Relaxed structures from a DFT study of C on Ta's site in Ta2O5 (C2/c)

They can include metastable forms and reference structures, such as a clean host or a free molecule. Learned potentials proposed many of the starting structures, and made any amorphous part.

A periodic cell (CO120Ta47, atomic moments summing to 0.8 μB), relaxed in r2SCAN:
168
Lattice="-12.8228 0 -0.0563 -3.7247 7.3006 -10.7666 -3.7247 -7.3006 -10.7666" pbc="T T T"
O -10.513 -0.355 -19.57
O -13.056 0.256 -19.028
O -15.931 -0.351 -18.73
O -12.057 -2.096 -18.188
O -18.451 0.308 -18.043
Ta -16.714 1.161 -17.737
Ta -10.216 -1.207 -17.595
O -8.453 -0.481 -17.546
O -14.865 1.876 -17.5
Ta -6.668 -1.167 -17.44
Ta -13.12 1.236 -17.449
O -17.66 -2.115 -16.883
O -11.232 0.325 -16.869
O -17.668 2.771 -16.909
O -7.335 2.112 -16.358
O -7.357 -2.704 -16.308
O -13.741 -0.306 -16.34
O -10.221 -2.176 -16.027
O -16.622 0.274 -16.034
O -10.23 2.694 -16.028
O -12.737 -2.79 -15.484
O -12.733 2.059 -15.51
O -6.35 -0.377 -15.441
Ta -17.283 -1.186 -14.98
Ta -17.293 3.595 -14.981
Ta -10.895 -3.674 -14.906
Ta -10.904 1.158 -14.932
O -15.529 2.906 -14.864
O -9.126 -4.373 -14.805
O -15.535 -1.974 -14.846
Ta -13.768 -1.245 -14.769
O -9.12 0.471 -14.841
Ta -13.748 3.609 -14.774
Ta -7.342 -3.64 -14.744
Ta -7.346 1.178 -14.749
O -11.927 -0.372 -14.178
O -5.509 2.076 -14.172
O -11.907 4.502 -14.199
O -5.513 -2.777 -14.149
O -14.421 5.097 -13.664
O -8.028 -2.157 -13.612
O -14.426 0.244 -13.636
O -8.012 2.694 -13.642
O -14.459 -4.67 -13.51
O -17.332 -5.144 -13.365
O -17.314 -0.283 -13.36
O -10.9 2.127 -13.365
O -17.343 4.58 -13.415
O -10.915 -2.706 -13.34
O -7.021 -4.524 -12.78
O -13.452 -2.133 -12.785
O -7.005 0.355 -12.791
O -13.405 2.754 -12.832
O -7.009 5.2 -12.813
Ta -11.591 -6.071 -12.217
Ta -5.174 -3.596 -12.24
Ta -11.554 -1.199 -12.213
Ta -5.152 1.224 -12.214
O -16.2 1.943 -12.178
Ta -11.556 3.64 -12.247
O -9.782 4.354 -12.165
Ta -5.164 6.084 -12.227
Ta -8.017 -6.071 -12.068
O -9.817 -5.386 -12.103
O -16.202 -2.96 -12.115
O -9.792 -0.48 -12.129
Ta -14.427 1.229 -12.075
Ta -8.011 3.646 -12.063
Ta -14.44 6.085 -12.103
Ta -14.406 -3.607 -11.992
Ta -8.012 -1.19 -12.045
O -6.173 -2.049 -11.473
O -12.597 0.335 -11.485
O -6.173 2.776 -11.478
O -12.554 5.159 -11.534
O -12.655 -4.565 -11.428
O -15.107 -0.27 -10.954
O -8.667 -2.698 -10.927
O -8.688 2.16 -10.929
O -15.082 4.642 -10.923
O -8.672 7.029 -10.938
O -11.548 -2.171 -10.678
O -11.559 2.684 -10.666
O -11.666 -7.056 -10.638
O -15.298 -5.081 -10.629
O -5.251 -4.528 -10.648
O -5.161 0.286 -10.627
O -5.15 5.138 -10.644
O -13.997 6.828 -10.184
O -7.669 -5.223 -10.081
O -14.059 -2.759 -10.09
O -7.673 -0.34 -10.09
O -14.086 2.094 -10.135
O -7.654 4.516 -10.118
C -15.901 -5.317 -9.555
Ta -5.891 -6.053 -9.536
Ta -12.241 -3.686 -9.486
Ta -5.827 -1.226 -9.517
Ta -12.245 1.205 -9.545
Ta -5.84 3.629 -9.529
O -10.409 5.308 -9.492
Ta -12.199 5.985 -9.538
O -3.904 -6.34 -9.424
O -10.44 -4.358 -9.447
O -4.053 -1.934 -9.417
Ta -15.103 -1.212 -9.373
O -10.47 0.489 -9.441
Ta -8.694 1.197 -9.356
O -4.057 2.914 -9.445
Ta -15.119 3.623 -9.364
Ta -8.667 6.065 -9.365
Ta -8.691 -3.638 -9.341
O -6.842 -2.766 -8.769
O -13.272 -0.331 -8.792
O -6.852 2.09 -8.775
O -13.25 4.491 -8.81
O -13.073 -5.156 -8.686
O -2.959 -4.582 -8.43
O -9.358 -2.138 -8.242
O -2.955 0.273 -8.204
O -9.362 2.692 -8.226
O -2.941 5.137 -8.237
O -12.197 -2.637 -7.962
O -12.252 2.162 -7.972
O -5.829 4.587 -7.957
O -5.884 -5.133 -7.949
O -5.832 -0.263 -7.942
O -8.351 -4.506 -7.404
O -14.756 -2.122 -7.449
O -8.345 0.351 -7.401
O -14.761 2.781 -7.446
Ta -12.902 -1.185 -6.856
Ta -6.517 -3.632 -6.815
O -4.692 -2.993 -6.777
Ta -6.505 1.233 -6.826
Ta -12.913 3.663 -6.84
O -11.135 4.37 -6.77
Ta -9.367 -1.185 -6.659
O -11.136 -0.464 -6.73
O -4.731 1.949 -6.73
Ta -9.355 3.675 -6.668
Ta -2.917 -3.671 -6.65
Ta -2.957 1.243 -6.63
O -7.518 -2.076 -6.087
O -13.947 0.35 -6.119
O -7.53 2.773 -6.079
O -10.023 -2.71 -5.57
O -3.636 -0.272 -5.535
O -10.046 2.191 -5.517
O -12.937 -2.165 -5.292
O -6.516 0.275 -5.25
O -12.911 2.689 -5.28
O -2.647 -2.815 -4.795
O -9.027 -0.337 -4.709
O -2.608 2.087 -4.701
Ta -13.6 1.195 -4.168
O -5.409 -1.941 -4.074
Ta -7.19 -1.231 -4.136
O -11.821 0.487 -4.073
Ta -3.632 -1.252 -3.979
Ta -10.056 1.21 -3.963
O -1.8 -0.363 -3.402
O -8.21 2.089 -3.365
O -4.305 0.259 -2.861
O -7.189 -0.276 -2.555
O -9.693 0.321 -2.029
O -12.492 -0.513 -1.437
O -2.441 0.347 -0.707

A periodic cell (CO120Ta47, charge +2, atomic moments summing to 0.8 μB), relaxed in r2SCAN:
168
Lattice="-12.8228 0 -0.0563 -3.7247 7.3006 -10.7666 -3.7247 -7.3006 -10.7666" pbc="T T T"
O -7.692 0.648 -19.728
O -10.546 -0.35 -19.547
O -13.065 0.295 -19.044
C -6.81 1.207 -18.978
O -16.135 -0.277 -18.759
O -18.84 0.487 -18.286
O -12.083 -2.087 -18.176
Ta -16.58 1.311 -17.698
Ta -10.243 -1.227 -17.586
Ta -13.034 1.245 -17.47
O -14.832 1.945 -17.48
O -8.48 -0.542 -17.437
Ta -6.756 -1.381 -17.339
O -17.701 -2.102 -16.918
O -11.248 0.352 -16.875
O -17.669 2.781 -16.867
O -13.775 -0.272 -16.409
O -7.422 -2.82 -16.303
O -7.362 2.153 -16.3
O -16.737 0.251 -16.132
O -10.244 -2.182 -16.011
O -10.229 2.72 -16.031
O -12.755 -2.769 -15.493
O -6.374 -0.39 -15.491
O -12.728 2.074 -15.511
Ta -17.307 -1.207 -14.972
Ta -10.914 -3.675 -14.903
O -15.534 -1.926 -14.865
Ta -10.891 1.212 -14.914
O -15.524 2.893 -14.858
Ta -17.275 3.602 -14.939
O -9.139 -4.391 -14.762
Ta -13.766 -1.19 -14.834
O -9.127 0.486 -14.816
Ta -13.743 3.61 -14.788
Ta -7.353 -3.727 -14.654
Ta -7.349 1.175 -14.731
O -11.916 -0.339 -14.201
O -5.511 2.082 -14.16
O -11.935 4.529 -14.179
O -5.499 -2.792 -14.142
O -14.42 0.287 -13.68
O -14.465 5.108 -13.708
O -8.005 -2.17 -13.617
O -8.024 2.687 -13.618
O -14.452 -4.65 -13.531
O -17.323 -5.148 -13.382
O -17.308 -0.265 -13.389
O -17.336 4.581 -13.379
O -10.922 -2.682 -13.348
O -10.911 2.17 -13.344
O -13.421 -2.033 -12.872
O -7 -4.536 -12.754
O -6.984 0.339 -12.794
O -13.42 2.784 -12.824
O -7.026 5.208 -12.791
Ta -11.589 -6.101 -12.22
Ta -5.114 -3.642 -12.207
Ta -11.494 -1.136 -12.249
Ta -5.152 1.238 -12.207
O -16.2 1.939 -12.174
Ta -11.591 3.676 -12.226
Ta -14.505 6.089 -12.166
Ta -5.206 6.073 -12.203
O -9.821 -5.376 -12.087
Ta -14.283 -3.479 -12.107
O -16.146 -3.034 -12.079
O -9.74 -0.46 -12.125
Ta -14.425 1.23 -12.094
O -9.809 4.37 -12.13
Ta -8.038 -6.072 -12.011
Ta -7.968 -1.211 -12.04
Ta -8.038 3.646 -12.049
O -6.147 -2.109 -11.46
O -12.581 0.363 -11.514
O -6.182 2.775 -11.466
O -12.61 5.218 -11.469
O -12.703 -4.572 -11.45
O -15.084 -0.305 -10.987
O -15.111 4.606 -10.987
O -8.67 -2.705 -10.943
O -8.698 2.16 -10.923
O -8.69 7.022 -10.924
O -11.616 -2.152 -10.732
O -11.587 2.709 -10.658
O -11.635 -7.045 -10.628
O -5.092 -4.658 -10.643
O -5.153 0.269 -10.637
O -5.168 5.137 -10.618
O -14.593 -6.473 -10.278
O -14.136 6.879 -10.209
O -7.64 -5.206 -10.066
O -14.14 -2.865 -10.134
O -7.661 -0.346 -10.098
O -14.098 2.078 -10.145
O -7.675 4.515 -10.101
Ta -12.253 1.191 -9.559
Ta -5.866 -6.051 -9.509
O -10.448 -4.34 -9.466
Ta -12.244 -3.663 -9.516
Ta -5.822 -1.217 -9.506
O -10.477 0.486 -9.456
Ta -5.832 3.613 -9.517
Ta -12.192 6.009 -9.537
O -4.057 -1.955 -9.422
Ta -15.115 -1.234 -9.397
Ta -8.697 1.19 -9.355
O -4.059 2.913 -9.433
Ta -15.107 3.63 -9.422
O -10.443 5.351 -9.399
Ta -8.696 -3.619 -9.344
Ta -8.645 6.059 -9.349
O -6.845 -2.758 -8.771
O -13.285 -0.347 -8.82
O -6.86 2.082 -8.772
O -13.275 4.505 -8.831
O -13.086 -5.094 -8.657
O -9.361 -2.126 -8.249
O -2.968 0.245 -8.221
O -9.37 2.688 -8.23
O -2.965 5.111 -8.223
O -3.013 -4.811 -8.142
O -12.191 -2.608 -8
O -12.261 2.152 -7.981
O -5.889 -5.106 -7.944
O -5.832 -0.265 -7.931
O -5.849 4.583 -7.943
O -14.758 -2.15 -7.479
O -14.771 2.764 -7.458
O -8.342 -4.48 -7.41
O -8.349 0.351 -7.404
Ta -12.901 -1.187 -6.863
Ta -12.928 3.64 -6.871
Ta -6.514 -3.59 -6.815
O -4.704 -2.933 -6.763
Ta -6.513 1.24 -6.822
O -11.161 4.37 -6.779
Ta -9.379 -1.174 -6.662
O -11.146 -0.453 -6.732
Ta -2.962 1.233 -6.66
O -4.737 1.939 -6.733
Ta -9.382 3.663 -6.668
Ta -2.935 -3.576 -6.524
O -7.526 -2.061 -6.081
O -13.955 0.338 -6.13
O -7.539 2.778 -6.075
O -10.026 -2.71 -5.582
O -3.639 -0.276 -5.532
O -10.057 2.192 -5.522
O -12.945 -2.173 -5.3
O -12.939 2.691 -5.296
O -6.521 0.284 -5.241
O -2.641 -2.79 -4.726
O -9.032 -0.331 -4.718
O -2.622 2.063 -4.692
Ta -13.601 1.179 -4.182
O -5.42 -1.936 -4.055
Ta -7.193 -1.222 -4.141
O -11.823 0.48 -4.078
Ta -10.059 1.208 -3.965
Ta -3.658 -1.196 -3.942
O -1.81 -0.357 -3.387
O -8.215 2.092 -3.363
O -4.319 0.286 -2.835
O -7.183 -0.277 -2.546
O -9.695 0.305 -2.052
O -12.539 -0.494 -1.436
O -2.454 0.339 -0.666

A periodic cell (CO50Ta19, charge +3), relaxed in r2SCAN:
70
Lattice="6.4114 -7.3006 0.0282 -7.7548 -2.4335 5.341 -5.068 -7.3006 -5.3974" pbc="T T T"
Ta -1.004 -13.334 -4.316
Ta -3.657 -10.82 -3.91
O -1.732 -14.961 -3.418
O -1.773 -10.076 -3.368
O 1.661 -11.951 -2.944
O 0.848 -12.965 -2.837
O -4.327 -9.419 -2.843
O -7.144 -10.042 -2.613
O -0.776 -7.605 -2.565
O -0.863 -12.496 -2.526
O -3.251 -11.843 -2.024
O 3.109 -9.49 -2.036
O -3.296 -6.972 -1.844
Ta -7.804 -8.531 -1.529
O 0.243 -5.375 -1.466
Ta -1.447 -10.856 -1.424
O 0.355 -10.29 -1.381
O -6.072 -7.776 -1.384
Ta -1.564 -6.216 -1.424
Ta 1.968 -6.053 -1.351
Ta -4.24 -13.359 -1.256
O -6.045 -12.762 -1.316
Ta -4.312 -8.447 -1.23
Ta 2.152 -10.896 -1.083
O -2.391 -14.25 -0.753
O -2.478 -4.543 -0.759
O -8.891 -11.816 -0.702
O -2.443 -9.39 -0.669
O 4.008 -7.002 -0.644
O -4.951 -10.042 -0.185
O -4.954 -5.203 -0.188
O -4.707 -15.102 -0.093
O 1.464 -7.534 -0.144
O 1.471 -2.587 -0.089
O -7.781 -14.376 0.12
O -7.816 -9.491 0.067
O -1.45 -2.211 0.129
O -1.413 -11.882 0.151
O -1.419 -7.035 0.193
O -3.94 -12.562 0.641
O -10.329 -9.75 0.62
O -3.991 -2.806 0.641
C -10.391 -8.448 0.694
O -3.952 -7.7 0.726
O 2.438 -5.192 0.681
Ta -8.446 -6.075 1.129
Ta -8.42 -10.983 1.191
Ta -2.039 -3.732 1.236
O -6.725 -11.73 1.317
O -0.322 -9.258 1.327
Ta -2.109 -8.563 1.298
O -6.722 -6.859 1.305
O -0.287 -4.415 1.34
Ta -4.935 -10.991 1.374
Ta 1.414 -8.487 1.444
Ta -4.955 -6.131 1.411
O -9.663 -7.805 1.618
O -3.125 -10.135 1.993
O -3.12 -5.236 2.003
O -5.655 -9.51 2.484
O -5.66 -4.601 2.488
O 0.778 -7.044 2.564
O -8.565 -5.249 2.778
O -2.123 -7.597 2.859
O -4.599 -2.093 3.306
O -4.643 -6.967 3.382
Ta -2.761 -11.013 3.9
Ta -2.783 -6.077 3.93
O -1.026 -10.26 4.001
Ta -5.639 -3.616 4.015

A periodic cell (CO50Ta19, atomic moments summing to 0.8 μB), relaxed in r2SCAN:
70
Lattice="6.4114 -7.3006 0.0282 -7.7548 -2.4335 5.341 -5.068 -7.3006 -5.3974" pbc="T T T"
Ta -0.801 -13.435 -4.136
O -5.513 -7.029 -4.061
Ta -3.65 -10.959 -3.996
O -1.842 -14.951 -3.383
O -1.801 -10.124 -3.387
O 2.247 -11.928 -2.928
O -4.301 -9.495 -2.856
O -7.197 -10.013 -2.601
O -0.813 -7.541 -2.598
O -0.796 -12.468 -2.537
O -3.305 -11.87 -2.01
O 3.114 -9.451 -2.001
O -3.281 -6.99 -1.82
Ta -1.417 -10.908 -1.521
Ta -7.862 -8.512 -1.489
O -6.103 -7.776 -1.455
O 0.371 -10.26 -1.415
Ta -1.561 -6.181 -1.399
O 0.259 -5.385 -1.409
O -6.067 -12.747 -1.323
Ta -4.322 -8.485 -1.306
Ta -4.256 -13.341 -1.219
Ta 2.009 -6.049 -1.237
Ta 2.136 -10.935 -1.144
O -8.844 -11.918 -0.771
O -2.468 -14.261 -0.674
O -2.462 -9.425 -0.714
O 3.895 -6.999 -0.654
O -2.471 -4.539 -0.68
O -4.998 -9.98 -0.152
O -4.974 -5.184 -0.196
O 1.378 -2.773 -0.197
O 1.382 -7.558 -0.087
O -7.831 -14.44 0.114
O -1.378 -11.845 0.125
O -7.812 -9.459 0.085
O -1.476 -2.217 0.125
O -1.411 -7.052 0.187
O -4.947 -14.745 0.29
O -10.273 -10.258 0.507
O -4.003 -2.806 0.622
O -3.909 -12.441 0.659
O -3.962 -7.684 0.709
O 2.395 -5.223 0.675
Ta -8.6 -10.929 1.155
Ta -8.434 -5.966 1.16
O -6.774 -11.707 1.258
O -0.372 -9.287 1.324
Ta -2.179 -8.587 1.256
O -6.752 -6.844 1.296
Ta -2.08 -3.716 1.252
Ta -5.062 -10.951 1.407
Ta -4.98 -6.099 1.445
O -0.34 -4.431 1.376
C -4.638 -14.649 1.515
Ta 1.367 -8.546 1.468
O -9.782 -7.492 1.888
O -3.158 -10.105 2.02
O -3.104 -5.261 1.984
O -5.61 -4.631 2.52
O -5.689 -9.51 2.558
O 0.714 -7.133 2.684
O -2.111 -7.627 2.824
O -8.51 -5.131 2.789
O -4.624 -2.122 3.334
O -4.639 -7.004 3.353
Ta -2.819 -10.931 3.948
Ta -2.778 -6.122 3.934
O -1.047 -10.225 4.027
Ta -5.684 -3.609 4.148

A periodic cell (CO50Ta19, charge +2, atomic moments summing to 0.9 μB), relaxed in r2SCAN:
70
Lattice="6.4114 -7.3006 0.0282 -7.7548 -2.4335 5.341 -5.068 -7.3006 -5.3974" pbc="T T T"
Ta -0.78 -13.362 -4.142
Ta -3.627 -10.91 -4.073
O -5.265 -6.635 -3.666
O -1.753 -14.932 -3.405
O -1.791 -10.091 -3.44
O -4.301 -9.465 -2.913
C -4.415 -6.07 -2.896
O 1.94 -12.082 -2.681
O -0.809 -12.393 -2.575
O -7.152 -10.014 -2.591
O -0.971 -7.518 -2.625
O -3.286 -11.762 -2.089
O 3.117 -9.459 -2.064
O -3.603 -6.78 -2.129
Ta -1.358 -10.777 -1.584
Ta -7.852 -8.507 -1.527
Ta -1.423 -6.056 -1.457
O 0.39 -10.129 -1.398
O -6.096 -7.796 -1.369
O 0.33 -5.379 -1.39
Ta -4.138 -13.203 -1.312
O -5.995 -12.783 -1.301
Ta 2.131 -6.085 -1.274
Ta -4.391 -8.655 -1.248
Ta 2.132 -10.887 -1.095
O -8.808 -11.889 -0.806
O -2.472 -9.336 -0.807
O -2.462 -14.215 -0.725
O 3.964 -6.984 -0.673
O -2.462 -4.505 -0.737
O 1.4 -2.78 -0.289
O -5.021 -10.105 -0.221
O -4.984 -5.124 -0.154
O 1.444 -7.53 -0.117
O -1.425 -11.761 0.044
O -7.756 -14.425 0.067
O -7.824 -9.417 0.085
O -1.487 -7.027 0.063
O -1.451 -2.178 0.098
O -10.31 -10.272 0.459
O -3.969 -12.554 0.623
O -3.961 -7.687 0.591
O 2.513 -5.2 0.689
O -3.965 -2.775 0.653
O -10.579 -7.931 0.996
Ta -8.629 -10.881 1.086
Ta -8.38 -5.915 1.08
Ta -2.161 -8.569 1.218
Ta -2.058 -3.69 1.24
O -6.8 -11.707 1.267
O -0.35 -9.232 1.266
O -6.727 -6.818 1.266
O -0.308 -4.411 1.325
Ta -5.078 -11.052 1.427
Ta -4.946 -6.103 1.43
Ta 1.387 -8.494 1.459
O -9.582 -7.537 1.81
O -3.15 -10.1 1.945
O -3.07 -5.241 1.948
O -5.661 -9.515 2.513
O -5.603 -4.624 2.476
O 0.768 -7.081 2.643
O -8.517 -5.154 2.747
O -2.091 -7.588 2.755
O -4.588 -7.005 3.323
O -4.61 -2.092 3.303
Ta -2.777 -10.946 3.887
Ta -2.723 -6.093 3.915
O -1.033 -10.208 3.98
Ta -5.666 -3.601 4.075

A periodic cell (CO50Ta19, charge +3), relaxed in HSE06:
70
Lattice="6.4114 -7.3006 0.0282 -7.7548 -2.4335 5.341 -5.068 -7.3006 -5.3974" pbc="T T T"
Ta -0.806 -13.33 -4.143
Ta -3.613 -10.869 -4.036
O -5.306 -6.604 -3.623
O -1.765 -14.901 -3.403
O -1.782 -10.039 -3.407
O -4.302 -9.454 -2.872
C -4.451 -6.06 -2.858
O 2.037 -12.093 -2.719
O -0.846 -12.356 -2.596
O -7.182 -9.984 -2.631
O -0.902 -7.594 -2.561
O -3.301 -11.74 -2.097
O 3.115 -9.446 -2.055
O -3.649 -6.79 -2.117
Ta -1.376 -10.807 -1.513
Ta -7.859 -8.513 -1.517
Ta -1.416 -6.064 -1.492
Ta -4.177 -13.176 -1.355
O 0.382 -10.197 -1.364
O 0.327 -5.394 -1.396
O -6.036 -12.77 -1.333
O -6.11 -7.824 -1.338
Ta 2.141 -6.073 -1.283
Ta -4.396 -8.645 -1.23
Ta 2.154 -10.881 -1.105
O -2.535 -14.24 -0.751
O -2.483 -9.348 -0.757
O -8.874 -11.805 -0.715
O 3.978 -6.97 -0.68
O -2.452 -4.514 -0.743
O -4.997 -10.117 -0.205
O -4.966 -5.117 -0.151
O 1.467 -2.575 -0.152
O 1.458 -7.509 -0.122
O -1.503 -11.853 0.04
O -1.523 -7.02 0.038
O -7.797 -14.381 0.051
O -7.816 -9.457 0.066
O -1.452 -2.179 0.074
O -4.034 -12.627 0.611
O -3.987 -7.665 0.613
O -3.967 -2.758 0.621
O -10.262 -9.879 0.651
O 2.503 -5.162 0.671
O -10.43 -8.465 0.831
Ta -8.473 -6.029 1.082
Ta -8.477 -10.93 1.168
Ta -2.136 -8.525 1.218
Ta -2.06 -3.676 1.225
O -6.745 -11.669 1.335
O -0.345 -9.178 1.283
O -6.736 -6.76 1.267
O -0.297 -4.348 1.311
Ta -4.97 -11.015 1.443
Ta 1.407 -8.451 1.444
Ta -4.948 -6.112 1.397
O -9.482 -7.837 1.721
O -3.137 -10.094 1.937
O -3.112 -5.191 1.975
O -5.625 -9.494 2.513
O -5.634 -4.574 2.488
O 0.757 -7.05 2.617
O -8.598 -5.18 2.702
O -2.145 -7.543 2.753
O -4.626 -6.947 3.327
O -4.616 -2.066 3.3
Ta -2.757 -10.942 3.891
Ta -2.766 -6.063 3.912
O -1.013 -10.225 3.98
Ta -5.631 -3.591 3.999

A periodic cell (CO50Ta19, charge +2, net moment 1 μB), relaxed in HSE06:
70
Lattice="6.4114 -7.3006 0.0282 -7.7548 -2.4335 5.341 -5.068 -7.3006 -5.3974" pbc="T T T"
Ta -0.797 -13.323 -4.132
Ta -3.596 -10.864 -4.063
O -5.325 -6.595 -3.599
O -1.766 -14.892 -3.374
O -1.792 -10.04 -3.437
O -4.296 -9.436 -2.902
C -4.442 -6.054 -2.851
O 2.067 -12.087 -2.737
O -0.841 -12.347 -2.596
O -7.19 -9.976 -2.612
O -0.928 -7.538 -2.609
O -3.297 -11.742 -2.099
O 3.148 -9.443 -2.053
O -3.659 -6.791 -2.117
Ta -1.381 -10.838 -1.462
Ta -7.881 -8.515 -1.506
Ta -1.35 -5.966 -1.536
O 0.398 -10.202 -1.364
Ta -4.152 -13.179 -1.331
O -6.012 -12.786 -1.302
O -6.128 -7.848 -1.318
Ta 2.184 -6.07 -1.272
O 0.396 -5.366 -1.295
Ta -4.389 -8.647 -1.249
Ta 2.161 -10.874 -1.106
O -2.499 -9.349 -0.774
O -2.577 -14.279 -0.684
O -8.853 -11.828 -0.733
O 3.981 -6.94 -0.662
O -2.439 -4.487 -0.679
O -5.016 -10.118 -0.222
O -4.942 -5.128 -0.181
O 1.447 -2.674 -0.243
O 1.48 -7.52 -0.119
O -1.5 -11.853 0.023
O -1.543 -7.015 0.027
O -7.795 -14.378 0.057
O -7.923 -9.464 0.082
O -1.446 -2.143 0.091
O -10.395 -10.144 0.504
O -10.852 -8.918 0.474
O -4.007 -12.585 0.632
O -3.997 -7.681 0.592
O -3.967 -2.749 0.623
O 2.51 -5.164 0.688
Ta -8.453 -10.973 1.187
Ta -2.108 -8.456 1.172
Ta -8.511 -6.091 1.214
Ta -2.052 -3.669 1.231
O -0.336 -9.181 1.274
O -6.72 -6.76 1.257
O -0.293 -4.333 1.341
O -6.726 -11.658 1.364
Ta -4.924 -10.975 1.443
Ta 1.406 -8.451 1.448
Ta -4.949 -6.127 1.37
O -3.171 -10.044 1.935
O -3.091 -5.185 1.98
O -9.341 -7.486 2.108
O -5.624 -4.603 2.424
O -5.649 -9.484 2.521
O 0.773 -7.045 2.631
O -2.123 -7.533 2.746
O -8.475 -5.007 2.703
O -4.599 -6.953 3.31
O -4.621 -2.101 3.278
Ta -2.748 -10.918 3.895
Ta -2.751 -6.058 3.908
Ta -5.666 -3.622 3.943
O -1.006 -10.189 3.978

A periodic cell (CO50Ta19, charge +1), relaxed in HSE06:
70
Lattice="6.4114 -7.3006 0.0282 -7.7548 -2.4335 5.341 -5.068 -7.3006 -5.3974" pbc="T T T"
Ta -0.636 -13.388 -4.111
Ta -3.591 -10.931 -4.079
O -5.134 -6.509 -3.795
O -1.734 -14.906 -3.393
O -1.772 -10.111 -3.413
C -4.1 -5.928 -3.147
O -4.264 -9.456 -2.902
O -0.797 -12.399 -2.585
O 1.979 -12.026 -2.603
O -7.189 -10.011 -2.607
O -0.932 -7.518 -2.641
O -3.291 -11.777 -2.099
O 3.119 -9.42 -2.052
O -3.526 -6.75 -2.136
Ta -1.377 -10.824 -1.538
Ta -7.873 -8.532 -1.538
Ta -1.445 -6.059 -1.479
O -6.112 -7.814 -1.421
O 0.331 -5.41 -1.389
Ta -4.165 -13.204 -1.343
O -6.011 -12.817 -1.323
O 0.36 -10.167 -1.347
Ta -4.361 -8.549 -1.31
Ta 2.14 -6.071 -1.233
Ta 2.134 -10.878 -1.127
O -8.783 -11.897 -0.818
O -2.468 -9.357 -0.801
O -2.591 -14.299 -0.684
O -2.457 -4.5 -0.689
O 4 -6.976 -0.645
O 1.412 -2.816 -0.291
O -4.981 -10.015 -0.208
O 1.468 -7.538 -0.111
O -4.979 -5.087 -0.103
O -1.513 -11.86 0.028
O -1.51 -7.041 0.029
O -7.806 -14.398 0.063
O -7.855 -9.428 0.066
O -1.451 -2.18 0.088
O -10.292 -10.383 0.453
O -4.024 -12.552 0.596
O -3.961 -7.661 0.583
O 2.523 -5.202 0.685
O -3.954 -2.758 0.659
Ta -8.61 -10.906 1.106
Ta -8.503 -6 1.109
Ta -2.165 -8.557 1.202
O -10.82 -8.081 1.224
O -6.781 -6.786 1.241
Ta -2.07 -3.704 1.233
O -6.764 -11.654 1.258
O -0.346 -9.194 1.265
O -0.303 -4.365 1.344
Ta -5.05 -10.976 1.396
Ta -4.988 -6.105 1.415
Ta 1.403 -8.497 1.452
O -3.133 -10.09 1.942
O -9.72 -7.515 1.955
O -3.069 -5.238 1.953
O -5.624 -9.496 2.55
O -5.591 -4.656 2.502
O 0.779 -7.075 2.623
O -2.103 -7.593 2.735
O -8.546 -5.147 2.722
O -4.591 -7.008 3.315
O -4.628 -2.102 3.297
Ta -2.795 -10.951 3.898
Ta -2.751 -6.104 3.899
O -1.028 -10.255 3.977
Ta -5.666 -3.627 4.078

A periodic cell (CO50Ta19, net moment 1 μB), relaxed in HSE06:
70
Lattice="6.4114 -7.3006 0.0282 -7.7548 -2.4335 5.341 -5.068 -7.3006 -5.3974" pbc="T T T"
Ta -0.847 -13.364 -4.149
C 1.973 -12.606 -4.079
O 1.137 -13.601 -4.011
Ta -3.642 -10.937 -3.938
O -1.756 -14.944 -3.363
O -1.785 -10.096 -3.389
O 2.111 -11.886 -3.006
O -4.285 -9.478 -2.84
O -0.859 -12.43 -2.576
O -7.223 -10.008 -2.631
O -0.744 -7.646 -2.575
O -3.332 -11.866 -2.007
O 3.158 -9.444 -2
O -3.254 -7.012 -1.838
Ta -1.518 -6.153 -1.558
Ta -7.857 -8.536 -1.475
Ta -1.418 -10.942 -1.406
O 0.387 -10.308 -1.388
O -6.098 -7.841 -1.387
O -6.05 -12.752 -1.344
Ta -4.287 -8.476 -1.283
Ta 2.081 -6.059 -1.256
O 0.339 -5.445 -1.303
Ta -4.256 -13.359 -1.202
Ta 2.167 -10.964 -1.244
O -8.832 -11.854 -0.781
O -2.457 -9.429 -0.693
O -2.46 -4.531 -0.712
O -2.519 -14.329 -0.647
O 3.983 -6.96 -0.635
O -4.926 -5.189 -0.224
O -4.957 -10.004 -0.145
O 1.481 -7.557 -0.077
O 1.481 -2.659 -0.097
O -7.956 -14.283 0.08
O -1.404 -11.923 0.096
O -7.941 -9.512 0.091
O -1.422 -7.033 0.145
O -1.459 -2.158 0.115
O -5.171 -14.805 0.202
O -10.265 -10.186 0.566
O -3.992 -2.806 0.575
O -3.896 -12.502 0.674
O -3.959 -7.687 0.684
O 2.454 -5.213 0.711
Ta -8.453 -11.061 1.211
Ta -2.086 -8.477 1.202
Ta -2.1 -3.677 1.195
O -6.677 -11.705 1.286
O -0.319 -9.25 1.313
O -6.713 -6.799 1.277
Ta -8.515 -6.131 1.272
O -0.332 -4.352 1.333
Ta -4.915 -10.931 1.415
Ta 1.422 -8.538 1.45
Ta -4.959 -6.117 1.376
O -3.121 -10.07 2.01
O -3.112 -5.217 1.957
O -9.335 -7.582 2.095
O -5.617 -4.628 2.485
O -5.647 -9.516 2.559
O 0.786 -7.122 2.68
O -2.11 -7.594 2.807
O -8.465 -5.077 2.777
O -4.635 -6.977 3.317
O -4.621 -2.133 3.331
Ta -2.759 -10.917 3.909
Ta -2.784 -6.084 3.886
O -0.987 -10.242 4.038
Ta -5.636 -3.658 4.042
